Relaxed point defects in Bi2Si2O7 (C2/m)

Each is one defect in a periodic cell, named by the atoms that it adds and removes. Nearby atoms may have rearranged, and its site needn't be the most stable one. Unless it was free, the lattice is the bulk crystal's, which may come from another functional.

One interstitial P atom (Bi16O56PSi16, charge -3), loosely relaxed in r2SCAN:
89
Lattice="5.4396 0 9.297 7.0934 9.2706 0.015 -7.0934 9.2706 -0.015" pbc="T T T"
Bi 3.605 11.238 0.117
Bi 0.018 2.87 0.178
Bi -0.159 12.031 0.158
Bi -3.647 10.987 0.273
O 1.561 8.042 0.839
O 1.585 16.997 1.036
O -2.364 5.943 1.069
O 5.222 6.112 1.14
O -2.169 12.768 1.103
O 4.271 9.346 1.188
O 1.763 10.735 1.232
O 0.704 13.873 1.202
O 1.422 1.154 1.319
O 0.718 4.691 1.285
O -2.863 8.945 1.292
O 5.299 12.559 1.468
Si 1.264 9.304 1.814
O -0.365 9.566 1.897
Si 4.737 4.826 2.04
Si 1.13 18.251 1.99
Si 4.683 13.949 2.057
O 6.627 8.873 2.28
O 3.145 5.088 2.364
O 3.109 13.519 2.371
Si -1.835 9.234 2.535
Si 5.042 9.094 2.625
Si 1.498 13.786 2.629
Si 1.554 4.839 2.656
O -2.4 10.603 3.229
O 1.894 9.167 3.324
O 4.506 7.772 3.37
O 0.996 12.471 3.43
O 1.943 18.206 3.408
O 1.356 3.496 3.54
O 5.511 4.604 3.455
O -1.624 4.925 3.457
O 1.075 6.16 3.531
O 4.824 10.417 3.531
O 1.288 15.134 3.467
O -1.72 8.04 3.584
Bi 2.928 16.33 4.22
Bi 6.335 12.21 4.378
Bi 2.75 1.622 4.516
Bi 2.761 11.02 4.47
Bi 2.744 7.43 4.629
Bi -0.899 12.124 4.565
Bi -0.754 6.519 4.877
Bi 6.196 6.464 5.534
O 4.09 3.098 5.707
O 0.878 10.689 5.712
O 4.404 12.389 5.683
O 7.592 8.597 5.845
O 7.78 11.095 5.814
O 3.497 0.122 5.901
O 0.79 8.011 5.945
O 3.48 9.406 5.861
O 6.996 13.739 5.881
O 4.207 15.09 5.904
O 3.737 5.737 5.953
O 6.859 4.371 6.137
P 8.512 7.278 6.336
Si 0.444 9.438 6.647
Si 3.938 13.656 6.599
Si 3.688 4.319 6.704
Si 7.346 9.909 6.808
O 2.319 13.46 6.802
O -1.173 9.535 6.89
O 5.774 9.894 7.208
Si 4.328 0.19 7.3
O 2.19 4.028 7.288
Si 4.161 9.56 7.334
Si 0.809 13.538 7.406
Si 7.671 13.602 7.359
O 4.69 4.429 8.012
O 0.345 5.75 8.086
O 3.963 8.164 8.129
O 1.181 9.41 8.108
O 8.314 9.655 8.075
O 4.693 13.684 8.053
O 3.95 1.49 8.202
O 3.606 10.839 8.171
O 0.431 12.172 8.2
O 7.148 12.324 8.211
O 4.082 17.377 8.177
O 7.748 5.483 8.473
Bi 5.634 6.49 8.697
Bi 1.97 7.393 9.099
Bi 9.109 7.544 9.125
Bi 5.466 15.639 9.203

One interstitial P atom (Bi16O56PSi16, charge -1), loosely relaxed in r2SCAN:
89
Lattice="5.4396 0 9.297 7.0934 9.2706 0.015 -7.0934 9.2706 -0.015" pbc="T T T"
Bi -3.666 11.078 0.021
Bi 3.496 11.03 0.094
Bi -0.181 2.902 0.261
Bi -0.103 12.028 0.297
O 1.508 7.815 1.016
O 1.498 1.237 1.096
O 5.065 6.074 1.051
O -1.945 6.199 1.09
O 1.714 17.096 1.11
O 4.267 9.093 1.243
O -2.832 9.187 1.222
O 0.678 4.902 1.25
O 1.683 10.521 1.275
O -2.134 12.675 1.262
O 4.829 12.796 1.253
O 0.667 13.97 1.258
Si -5.86 9.142 1.913
Si 1.234 9.107 1.943
Si 4.677 4.82 2.017
Si -2.447 4.932 2.012
O -0.373 9.281 2.239
O 6.734 8.965 2.259
O 3.089 4.955 2.437
O 3.055 14.442 2.366
Si 5.138 9.044 2.616
Si -1.965 9.218 2.622
Si 1.467 4.883 2.68
Si 1.472 14.148 2.68
O -5.062 9.324 3.342
O 1.113 3.459 3.368
O 5.548 4.801 3.42
O -1.622 4.864 3.423
O 2.039 9.026 3.369
O 4.874 10.413 3.445
O -2.354 10.584 3.408
O 1.261 12.759 3.487
O 0.954 15.435 3.54
O 1.049 6.152 3.623
O 4.75 7.748 3.551
O -2.233 7.914 3.556
Bi 2.843 10.987 4.369
Bi 2.814 1.922 4.47
Bi -0.701 12.135 4.517
Bi 6.319 12.151 4.499
Bi 2.638 16.872 4.664
Bi 6.179 6.444 4.815
Bi 2.668 7.434 4.772
Bi -0.936 6.514 4.873
O 0.899 10.767 5.633
O 4.359 3.218 5.706
O 7.814 8.119 5.732
O 7.8 10.81 5.669
O 0.646 8.069 5.775
O 4.268 12.071 5.82
O 3.375 0.325 5.877
O 4.153 5.852 5.936
O 3.395 9.374 5.852
O -0.053 13.723 5.92
O 3.854 14.59 5.878
O 6.906 13.724 5.97
Si 0.398 9.499 6.524
Si 7.457 9.483 6.553
Si 3.878 4.438 6.681
O -1.205 9.76 6.703
Si 3.789 13.25 6.814
O 5.854 9.457 6.887
P 3.995 16.038 6.88
O 2.265 4.259 6.977
Si 4.332 0.453 7.216
Si 4.255 9.435 7.262
O 2.227 13.106 7.286
Si 0.646 13.589 7.389
Si 7.76 13.658 7.37
O 1.165 9.419 7.965
O 8.297 9.439 7.954
O 3.949 1.786 8.06
O 4.696 4.499 8.103
O 0.393 5.795 8.124
O 7.583 5.756 8.136
O 3.934 8.06 8.061
O 4.751 13.494 8.106
O 3.891 10.711 8.204
O 7.133 3.076 8.272
O 11.231 8.501 8.272
O 7.355 12.373 8.302
Bi 9.214 7.424 8.95
Bi 5.551 6.481 9.111
Bi 5.521 15.662 9.135
Bi 1.987 7.489 9.185

One interstitial P atom (Bi16O56PSi16, charge +1), loosely relaxed in r2SCAN:
89
Lattice="5.4396 0 9.297 7.0934 9.2706 0.015 -7.0934 9.2706 -0.015" pbc="T T T"
Bi 0.119 15.614 0.069
Bi 3.453 7.204 0.15
Bi -0.152 2.838 0.27
Bi -0.065 11.969 0.299
O -5.553 10.492 0.989
O -2.05 6.106 1.096
O 1.305 7.847 1.107
O 1.763 10.522 1.125
O 1.708 17.033 1.14
O 0.67 4.866 1.236
O 5.106 5.977 1.214
O 4.301 9.1 1.169
O -2.821 9.208 1.204
O -2.217 12.592 1.29
O 4.791 12.687 1.272
O 0.698 14.001 1.329
Si -5.863 9.157 1.846
Si 1.209 9.226 1.941
Si -2.469 4.819 2.037
Si 4.648 4.696 2.116
O 6.731 8.944 2.084
O -0.36 9.605 2.219
O 3.044 4.926 2.486
O 3.063 14.309 2.536
Si 5.175 9.074 2.57
Si -1.936 9.313 2.598
Si 1.41 4.847 2.682
Si 1.473 14.055 2.771
O 1.972 0.102 3.303
O 2.058 9.165 3.339
O 1.015 3.434 3.365
O -1.583 4.821 3.432
O 4.971 10.441 3.396
O -2.405 10.643 3.397
O 5.502 4.655 3.523
O 4.788 7.767 3.487
O -2.056 7.967 3.494
O 1.173 12.633 3.473
O 1.013 6.147 3.61
O 0.943 15.336 3.639
Bi 2.78 1.978 4.447
Bi 2.904 11.107 4.355
Bi 2.556 16.862 4.437
Bi -0.742 12.045 4.625
Bi 6.331 12.125 4.622
Bi -0.833 6.504 4.74
Bi 2.747 7.521 4.703
Bi 6.132 6.388 4.86
O 7.75 8.124 5.504
O 3.435 0.349 5.728
O 0.759 8.086 5.702
O 1.117 10.831 5.669
O 4.268 3.164 5.814
O 3.503 9.412 5.808
O 7.901 10.79 5.782
O 4.203 12.466 5.796
O -0.084 13.728 5.94
O 4.057 5.844 5.976
O 6.935 13.78 5.992
O 3.976 15.054 6.34
Si 0.548 9.519 6.443
O -1.057 9.896 6.413
Si 7.522 9.381 6.525
Si 3.804 4.432 6.73
O 5.929 9.396 6.902
Si -2.578 9.66 6.918
Si 3.798 13.499 6.947
P 3.232 16.356 7.015
O 2.22 4.243 7.127
Si 4.33 9.437 7.24
O 2.224 13.379 7.347
Si 7.692 4.399 7.432
Si 7.704 13.672 7.433
O 4.522 17.3 7.366
O 8.38 9.166 7.915
O 1.149 9.385 7.948
O 4.667 4.449 8.127
O 7.437 5.854 8.11
O 3.923 8.093 8.051
O 4.005 10.765 8.132
O 4.17 1.321 8.187
O 7.412 15.067 8.236
O 7.165 3.13 8.306
O 7.258 12.359 8.307
O 4.74 13.622 8.261
Bi 5.383 6.441 9.148
Bi 1.981 7.506 9.146
Bi 8.985 10.929 9.208
Bi 1.818 11.096 9.274

One interstitial P atom (Bi16O56PSi16, charge +3), loosely relaxed in r2SCAN:
89
Lattice="5.4396 0 9.297 7.0934 9.2706 0.015 -7.0934 9.2706 -0.015" pbc="T T T"
Bi 3.368 7.322 0.091
Bi -3.635 7.492 0.114
Bi -0.154 6.511 0.153
Bi -0.118 15.635 0.191
P 5.865 9.091 0.933
O 1.773 10.843 0.944
O -5.186 10.954 1.042
O 4.865 12.526 0.958
O 1.437 8.159 1.129
O -2.036 12.413 1.135
O 0.725 4.479 1.25
O 5.061 5.8 1.179
O -5.51 8.2 1.177
O -2.717 9.495 1.204
O -1.953 5.931 1.258
O 4.412 9.712 1.399
O 0.67 13.754 1.38
O 6.826 9.979 1.834
Si -5.674 9.644 1.869
Si 1.251 9.571 1.854
Si -2.367 13.74 2.033
Si 4.699 13.79 1.97
O -0.278 9.854 2.335
O 3.138 4.498 2.415
O 3.136 13.984 2.38
Si -1.903 9.566 2.634
Si 1.531 4.483 2.684
Si 1.568 13.806 2.761
Si 3.981 9.564 3.027
O 2.308 9.544 3.155
O 5.608 13.683 3.343
O 1.944 0.279 3.416
O 1.153 5.889 3.405
O 4.539 8.135 3.448
O -2.136 8.165 3.41
O -1.509 13.801 3.431
O 1.175 15.204 3.53
O 1.164 3.185 3.599
O -2.4 10.811 3.579
O 1.352 12.491 3.708
O 4.339 10.918 3.809
Bi -0.78 6.423 4.465
Bi 2.825 16.805 4.453
Bi 6.375 6.437 4.582
Bi 2.789 7.244 4.722
Bi 2.647 1.849 4.803
Bi -0.897 12.054 4.769
Bi 6.215 12.116 4.765
Bi 2.623 11.29 5.209
O 0.771 7.669 5.721
O 8.005 7.787 5.687
O 4.217 15.378 5.671
O 4.232 5.916 5.766
O 0.427 10.334 5.818
O 4.286 12.732 5.837
O -0.13 4.715 5.896
O 6.95 4.834 5.927
O 3.408 9.061 5.895
O 7.862 10.514 6
O 4.372 3.193 6.129
O 10.545 9.182 6.052
Si 0.311 8.948 6.636
Si 7.541 9.046 6.635
Si 3.919 14.107 6.64
Si 3.934 4.643 6.732
O 5.924 8.827 6.835
O 2.319 13.955 6.948
O 2.314 4.58 7.013
O -1.244 8.591 7.056
Si 4.347 9.048 7.246
Si 0.704 4.773 7.309
Si 7.822 4.785 7.302
Si 4.262 17.962 7.342
O 1.207 9.092 8.007
O 4.133 10.493 7.952
O 4.771 14.017 8.047
O 3.667 16.614 8.025
O 4.771 4.786 8.132
O 8.314 9.041 8.086
O 0.347 12.674 8.052
O 0.411 6.085 8.204
O 7.508 6.092 8.223
O 3.893 7.794 8.204
O 7.397 12.691 8.175
O 11.291 9.762 8.728
Bi 8.913 11.272 8.918
Bi 2.083 11.07 9.073
Bi 5.618 2.935 9.189
Bi 5.423 12.141 9.253

One interstitial P atom (Bi16O56PSi16, charge -2, atomic moments summing to 0.7 μB), loosely relaxed in r2SCAN:
89
Lattice="5.4396 0 9.297 7.0934 9.2706 0.015 -7.0934 9.2706 -0.015" pbc="T T T"
Bi -0.1 12.03 0.091
Bi 0.008 2.936 0.151
Bi 3.603 11.211 0.177
Bi -3.707 11.005 0.274
O 1.562 7.971 0.988
O -2.204 6.049 1.087
O -2.078 12.693 1.081
O 1.611 16.949 1.099
O 5.298 6.077 1.157
O -2.838 9.007 1.25
O 4.282 9.268 1.213
O 0.731 13.917 1.209
O 1.318 1.1 1.252
O 0.764 4.82 1.268
O 1.752 10.662 1.253
O 5.273 12.652 1.428
Si 1.268 9.267 1.922
Si -2.366 4.778 2.048
Si 4.786 4.764 1.966
Si 1.124 18.231 2.012
O -0.353 9.487 2.09
O 3.21 5.008 2.327
O 6.63 8.737 2.358
O 3.132 13.757 2.391
Si 1.609 4.876 2.647
Si 5.048 9.045 2.649
Si -1.896 9.208 2.576
Si 1.515 13.835 2.644
O -2.448 10.587 3.247
O 1.984 9.155 3.398
O 1.09 12.475 3.408
O -1.502 13.806 3.377
O 1.94 18.275 3.426
O 1.364 3.503 3.472
O -1.546 4.939 3.456
O 4.508 7.739 3.455
O 4.842 10.398 3.512
O 1.179 6.176 3.57
O -1.927 7.99 3.611
O 1.174 15.131 3.567
Bi 6.411 12.212 4.371
Bi 2.782 1.664 4.511
Bi 2.877 11.052 4.522
Bi -0.768 11.942 4.555
Bi 2.708 16.46 4.635
Bi 6.187 6.274 4.698
Bi 2.686 7.473 4.742
Bi -0.836 6.516 4.866
O 4.232 3.099 5.679
O 0.893 10.681 5.72
O 4.478 12.393 5.677
O 4.223 5.776 5.766
O 7.785 11.066 5.815
O 3.453 0.13 5.912
O 0.765 8.036 5.94
O 3.552 9.464 5.92
O -0.155 13.585 5.909
O 7.004 13.75 5.874
O 4.214 15.096 5.935
O 7.22 8.567 5.954
Si 3.908 4.404 6.593
Si 3.964 13.637 6.595
Si 0.428 9.445 6.671
O 2.354 13.362 6.745
Si 7.303 9.931 6.846
P 7.55 7.154 6.858
O -1.196 9.54 6.878
O 2.324 4.367 7.013
Si 4.305 0.212 7.303
Si 0.799 13.454 7.254
Si 7.799 13.704 7.303
Si 4.195 9.606 7.411
O 5.774 10.121 7.408
O 4.787 4.483 7.971
O 4.733 13.677 8.041
O 0.386 5.826 8.056
O 4.059 8.159 8.129
O 1.173 9.406 8.122
O 8.351 9.677 8.066
O 0.376 12.11 8.073
O 4.006 17.382 8.135
O 3.969 1.519 8.217
O 7.384 12.438 8.235
O 7.743 5.384 8.336
O 3.56 10.841 8.259
Bi 5.726 6.574 8.887
Bi 2.01 7.41 9.132
Bi 9.098 7.555 9.088
Bi 5.52 15.653 9.189

One interstitial P atom (Bi16O56PSi16, atomic moments summing to 0.6 μB), loosely relaxed in r2SCAN:
89
Lattice="5.4396 0 9.297 7.0934 9.2706 0.015 -7.0934 9.2706 -0.015" pbc="T T T"
Bi -0.106 12.036 0.024
Bi -0.034 2.829 0.16
Bi -3.681 11.059 0.242
Bi 3.555 11.177 0.195
O 1.494 7.916 1.02
O -2.069 6.035 1.062
O 5.197 6.08 1.066
O -2.024 12.68 1.113
O 0.706 13.858 1.129
O 1.629 16.961 1.125
O 1.367 1.112 1.24
O 0.685 4.86 1.299
O -2.837 9.055 1.279
O 4.277 9.206 1.279
O 1.724 10.631 1.277
O 5.233 12.607 1.454
Si 4.749 4.774 1.938
Si 1.25 9.228 1.947
Si -2.348 4.764 2.031
Si 1.148 18.258 2.008
O -0.356 9.498 2.156
O 3.151 4.913 2.266
O 3.111 13.865 2.309
O 6.665 8.778 2.391
Si -1.9 9.242 2.613
Si 1.479 13.834 2.563
Si 1.564 4.845 2.678
Si 5.078 9.015 2.697
O -2.44 10.598 3.337
O 1.262 3.442 3.422
O 5.548 4.673 3.379
O 2 9.097 3.406
O 1.108 12.509 3.398
O 1.064 15.171 3.392
O 1.982 18.283 3.429
O -1.586 4.93 3.468
O 4.607 7.673 3.518
O 1.174 6.132 3.616
O -1.949 7.987 3.623
O 4.842 10.358 3.562
Bi 2.896 16.327 4.047
Bi 6.366 12.176 4.421
Bi 2.852 11.044 4.489
Bi 2.804 1.666 4.602
Bi -0.747 11.987 4.576
Bi 6.15 6.287 4.671
Bi 2.659 7.471 4.793
Bi -0.82 6.475 4.907
O 4.286 3.109 5.727
O 4.302 12.446 5.679
O 4.29 5.794 5.827
O 0.858 10.748 5.752
O 7.72 10.827 5.754
O 0.756 8.068 5.927
O 3.47 9.442 5.887
O -0.153 13.691 5.895
O 6.979 13.71 5.887
O 4.17 15.153 5.862
O 3.443 0.139 5.992
O 7.439 8.231 6.155
P 8.783 7.297 6.372
Si 3.93 4.417 6.631
Si 3.89 13.728 6.602
Si 0.42 9.471 6.669
O 2.322 4.386 6.94
O -1.193 9.57 6.91
Si 7.305 9.742 6.86
O 2.298 13.619 6.974
O 5.749 9.884 7.294
Si 0.697 13.681 7.309
Si 7.814 13.699 7.295
Si 4.322 0.207 7.358
Si 4.131 9.543 7.375
O 0.395 5.833 8.027
O 4.762 13.726 7.997
O 4.721 4.465 8.064
O 3.924 8.109 8.086
O 1.174 9.432 8.12
O 8.3 9.587 8.132
O 7.422 5.764 8.155
O 3.582 10.827 8.215
O 0.342 12.361 8.199
O 7.43 12.407 8.208
O 3.964 1.52 8.263
O 4.081 17.409 8.26
Bi 1.987 7.462 9.132
Bi 5.541 6.424 9.19
Bi 9.152 7.527 9.179
Bi 5.549 15.647 9.164

One interstitial P atom (Bi16O56PSi16, charge +2, atomic moments summing to 0.7 μB), loosely relaxed in r2SCAN:
89
Lattice="5.4396 0 9.297 7.0934 9.2706 0.015 -7.0934 9.2706 -0.015" pbc="T T T"
Bi 3.411 7.333 0.129
Bi 0.135 15.613 0.097
Bi -0.145 2.824 0.275
Bi -0.087 11.968 0.303
O -5.568 10.492 0.983
O -2.055 6.098 1.083
O 1.465 7.803 1.127
O 1.738 10.514 1.141
O 1.707 17.023 1.114
O 5.061 6.027 1.19
O 4.255 9.127 1.217
O -2.834 9.204 1.184
O 0.653 4.837 1.25
O -2.198 12.621 1.293
O 4.763 12.686 1.281
O 0.709 13.989 1.33
Si -5.887 9.143 1.806
Si -2.473 4.826 2.042
Si 1.243 9.197 1.954
Si 4.646 4.738 2.1
O 6.711 8.927 2.057
O -0.358 9.41 2.185
O 3.042 4.937 2.48
Si 5.169 9.079 2.592
Si -1.949 9.255 2.583
O 3.068 14.352 2.561
Si 1.416 4.839 2.688
Si 1.478 14.074 2.772
O -5.128 9.325 3.249
O 1.044 3.428 3.393
O -1.573 4.809 3.428
O 2.06 9.158 3.363
O 5.001 10.45 3.421
O -2.349 10.603 3.391
O 5.509 4.698 3.511
O 4.779 7.776 3.51
O -2.174 7.912 3.472
O 1.183 12.67 3.506
O 1.011 6.152 3.598
O 0.94 15.39 3.591
Bi 2.816 1.965 4.44
Bi 2.913 11.101 4.355
Bi 2.523 16.864 4.368
Bi -0.719 12.07 4.623
Bi 6.357 12.118 4.63
Bi -0.826 6.486 4.723
Bi 2.731 7.521 4.725
Bi 6.106 6.398 4.869
O 7.801 8.112 5.547
O 3.424 0.31 5.735
O 0.748 8.089 5.717
O 1.094 10.838 5.656
O 4.247 3.141 5.832
O 3.494 9.423 5.81
O 7.938 10.793 5.767
O 4.198 12.458 5.784
O 4.07 5.827 5.96
O -0.09 13.749 5.953
O 6.928 13.806 5.992
O 4.028 15.045 6.342
Si 0.538 9.527 6.446
O -1.073 9.889 6.434
Si 7.542 9.395 6.526
Si 3.796 4.429 6.731
O 5.939 9.424 6.869
Si -2.596 9.672 6.926
Si 3.799 13.465 6.951
P 3.297 16.309 6.989
O 2.215 4.26 7.138
Si 4.344 9.445 7.228
O 2.223 13.41 7.337
Si 7.688 4.418 7.448
Si 7.696 13.685 7.435
O 4.51 17.277 7.36
O 8.371 9.2 7.94
O 1.155 9.407 7.948
O 3.951 8.088 8.029
O 4.668 4.461 8.128
O 7.425 5.861 8.148
O 4.001 10.767 8.128
O 4.138 1.302 8.208
O 7.409 15.075 8.245
O 7.167 3.137 8.311
O 7.25 12.366 8.303
O 4.74 13.61 8.257
Bi 1.992 7.515 9.108
Bi 5.365 6.4 9.154
Bi 8.959 10.999 9.232
Bi 1.822 11.1 9.285

One interstitial F atom (Bi16FO56Si16, charge -1), loosely relaxed in r2SCAN:
89
Lattice="5.4396 0 9.297 7.0934 9.2706 0.015 -7.0934 9.2706 -0.015" pbc="T T T"
Bi -3.67 11.082 0.123
Bi 3.447 11.057 0.095
Bi -0.108 12.139 0.116
Bi -0.126 2.855 0.154
O -1.958 6.133 1.06
O 5.225 6.131 1.076
O 1.516 7.819 1.07
O 1.59 17.056 1.115
O 1.467 1.197 1.151
O 1.538 10.517 1.2
O -2.056 12.725 1.197
O 4.956 12.714 1.242
O 0.715 14.064 1.246
O 0.67 4.822 1.275
O -2.858 9.14 1.256
O 4.238 9.205 1.265
Si -2.385 4.856 1.984
Si 4.755 4.853 1.977
Si 1.186 9.129 1.971
Si 1.187 18.378 1.993
O 3.147 5.017 2.272
O 6.68 9.006 2.335
O -0.413 9.133 2.319
O 3.12 14.288 2.384
Si 1.56 4.856 2.656
Si -2.012 9.129 2.668
Si 5.08 9.109 2.662
Si 1.513 14.125 2.678
O 1.31 3.444 3.413
O -1.496 4.821 3.365
O 5.553 4.792 3.41
O 2.03 9.137 3.384
O -2.361 10.517 3.44
O 1.229 12.725 3.443
O 2.029 18.475 3.39
O 4.675 7.787 3.539
O 4.801 10.469 3.503
O 1.134 6.133 3.581
O -2.344 7.82 3.57
O 1.043 15.403 3.58
Bi 2.844 11.08 4.515
Bi -0.718 12.138 4.526
Bi 6.392 12.125 4.503
Bi 2.822 1.786 4.558
Bi -0.96 6.434 4.768
Bi 6.136 6.458 4.783
Bi 2.605 7.486 4.765
Bi 2.573 16.732 4.85
O 4.361 3.167 5.725
O 7.614 8.198 5.667
O 0.807 10.775 5.709
O 4.372 12.346 5.746
O 4.203 14.99 5.729
O 0.699 8.086 5.849
O 7.817 10.84 5.783
O 4.164 5.845 5.895
O 3.412 9.44 5.897
O 6.976 13.747 5.886
O -0.121 13.771 5.916
O 3.413 0.113 5.96
Si 3.905 4.433 6.647
Si 0.393 9.483 6.612
Si 7.404 9.495 6.61
Si 3.898 13.66 6.611
O -1.212 9.596 6.903
O 2.306 4.253 6.968
O 5.827 9.599 7.034
O 2.306 13.424 6.969
F 2.307 16.098 6.968
Si 4.304 0.224 7.341
Si 4.221 9.483 7.325
Si 0.714 13.662 7.327
Si 7.8 13.705 7.305
O 0.449 5.845 8.044
O 1.203 9.437 8.039
O 8.294 9.382 7.991
O 4.733 13.769 8.021
O 4.729 4.475 8.066
O 3.915 8.088 8.089
O 3.895 1.569 8.169
O 7.503 5.721 8.224
O 3.808 10.777 8.226
O 0.237 12.347 8.191
O 7.343 12.438 8.226
O 4.091 17.47 8.285
Bi 9.134 7.459 9.104
Bi 5.573 6.433 9.168
Bi 2.009 7.484 9.175
Bi 5.57 15.727 9.168

One interstitial F atom (Bi16FO56Si16, charge +1), loosely relaxed in r2SCAN:
89
Lattice="5.4396 0 9.297 7.0934 9.2706 0.015 -7.0934 9.2706 -0.015" pbc="T T T"
Bi -0.073 2.807 0.144
Bi -0.01 6.438 0.082
Bi 3.522 7.44 0.065
Bi -0.038 12.04 0.134
Bi -0.055 15.671 0.054
O -5.126 10.643 1.01
O -4.999 7.79 1.096
O 1.663 10.665 1.067
O -2.069 6.006 1.154
O 5.116 5.962 1.177
O 1.517 7.955 1.198
O 4.137 9.351 1.206
O -2.304 12.559 1.167
O 4.974 12.581 1.166
O 0.679 4.622 1.307
O 0.708 13.919 1.276
O -2.979 9.324 1.408
Si -4.657 9.255 1.712
F 7.096 8.892 1.771
Si 1.218 9.362 1.948
Si 4.636 4.661 2.038
Si 4.674 13.932 2.032
O -0.41 9.53 2.099
O 3.069 4.906 2.455
O 6.394 10.022 2.452
O 3.098 14.014 2.465
Si 1.471 4.689 2.74
Si -1.907 9.345 2.7
Si 4.792 9.467 2.68
Si 1.486 13.921 2.715
O -4.844 9.286 3.315
O -1.528 4.642 3.407
O 5.522 4.623 3.427
O 1.948 9.365 3.416
O 1.016 6.034 3.547
O -2.083 7.966 3.523
O 4.756 8.071 3.452
O 4.396 10.812 3.477
O 1.153 12.538 3.506
O 1.043 15.258 3.546
O 1.19 3.313 3.553
O -2.281 10.648 3.592
Bi 2.741 7.465 4.593
Bi 6.233 12.101 4.63
Bi 2.794 16.682 4.574
Bi 2.716 1.8 4.682
Bi -0.83 6.426 4.749
Bi 6.262 6.441 4.691
Bi -0.884 12.121 4.695
Bi 2.605 11.126 4.782
O 7.972 7.842 5.7
O 4.245 3.266 5.848
O 0.84 7.823 5.798
O 7.894 10.575 5.802
O 4.291 12.595 5.817
O 6.958 4.709 5.938
O 4.065 5.959 5.93
O 3.403 9.218 5.914
O 0.575 10.537 5.858
O 6.981 13.769 5.889
O 4.108 15.266 5.899
O 3.435 18.449 5.901
Si 0.356 9.14 6.64
Si 7.543 9.176 6.55
Si 3.836 4.568 6.731
O 5.925 9.071 6.693
Si 3.866 13.886 6.705
O -1.23 8.907 6.969
O 2.266 13.708 7.095
O 2.245 4.386 7.164
Si 4.39 9.232 7.239
Si 7.706 13.744 7.344
Si 4.271 18.405 7.32
Si 7.746 4.657 7.364
O 1.227 9.186 8.025
O 8.265 9.176 8.021
O 4.187 10.63 8.035
O 4.032 1.256 8.126
O 4.718 4.556 8.129
O 0.257 5.863 8.094
O 4.711 13.919 8.125
O 7.31 3.315 8.196
O 7.441 6.021 8.18
O 4.078 7.977 8.218
O 7.226 12.427 8.169
O 3.815 17.106 8.199
Bi 1.953 7.192 8.911
Bi 1.919 11.266 8.934
Bi 8.984 11.06 9.141

One interstitial C atom (Bi16CO56Si16, charge +2), loosely relaxed in r2SCAN:
89
Lattice="5.4396 0 9.297 7.0934 9.2706 0.015 -7.0934 9.2706 -0.015" pbc="T T T"
Bi 3.696 7.547 0.137
Bi -3.735 11.114 0.271
Bi 3.451 11.213 0.294
O -1.815 3.429 1.135
O 5.292 6.135 1.058
O -1.822 6.159 1.074
O -1.998 12.662 1.068
O 0.751 13.979 1.148
O 1.5 17.038 1.112
O 0.74 4.805 1.199
O 1.385 7.864 1.181
O 1.237 1.165 1.277
O -2.887 9.144 1.276
O 1.411 10.543 1.284
O 4.262 9.18 1.354
Si -2.298 14.055 1.828
Si -2.213 4.796 1.912
O 3.206 5.01 2.072
Si 1.092 9.179 2.098
O 3.255 14.079 2.101
Si 1.087 18.311 2.067
O -0.497 9.174 2.546
Si 1.664 13.984 2.531
Si 1.651 4.82 2.577
O 6.625 8.826 2.584
Si -2.121 9.117 2.715
Si 5.036 9.092 2.798
O 1.375 12.614 3.342
O -1.51 13.931 3.261
O 1.462 3.421 3.362
O -1.453 4.749 3.355
O 1.318 15.293 3.447
O 2.006 18.339 3.441
O 1.283 6.098 3.54
O 2.006 9.166 3.483
O -2.562 10.486 3.481
O 4.734 10.512 3.517
O -2.465 7.752 3.555
O 4.52 7.767 3.602
Bi -0.721 11.952 4.345
Bi 6.44 12.068 4.4
Bi 6.193 6.332 4.453
Bi 2.81 11.082 4.624
Bi 2.74 1.718 4.682
Bi -0.757 6.404 4.712
Bi 2.74 16.616 4.71
Bi 2.631 7.481 4.87
O 4.453 3.092 5.636
O 4.569 12.383 5.628
O -0.113 13.608 5.647
O 4.382 5.816 5.662
O 7.591 10.328 5.715
O 0.634 10.771 5.822
O 7.034 13.735 5.828
O 4.341 15.128 5.756
O 0.576 8.079 5.933
O 10.48 9.302 6.01
O 3.506 9.421 5.986
Si 4.041 4.442 6.477
O 2.437 13.466 6.492
Si 4.069 13.688 6.462
C 7.705 6.885 6.571
O 2.421 4.363 6.734
Si 0.26 9.457 6.726
Si 0.886 13.538 6.914
O 7.059 7.892 7.076
Si 7.226 9.62 7.085
Si 0.847 4.424 7.194
O -1.322 9.535 7.156
O 7.747 5.913 7.465
Si 11.25 9.438 7.451
Si 4.103 9.546 7.494
O 5.71 9.954 7.539
O 4.799 4.544 7.925
O 0.533 5.781 8.023
O 4.727 13.745 7.951
O 1.143 9.427 8.125
O 7.578 12.355 8.083
O 3.899 8.109 8.225
O 0.537 12.622 8.164
O 3.739 1.515 8.275
O 10.929 8.065 8.278
O 8.337 9.581 8.26
O 3.525 10.847 8.287
Bi 5.606 15.648 9.072
Bi 5.45 6.5 9.219
Bi 1.882 7.517 9.203
Bi 5.405 2.861 9.259
Bi 5.35 12.055 9.282
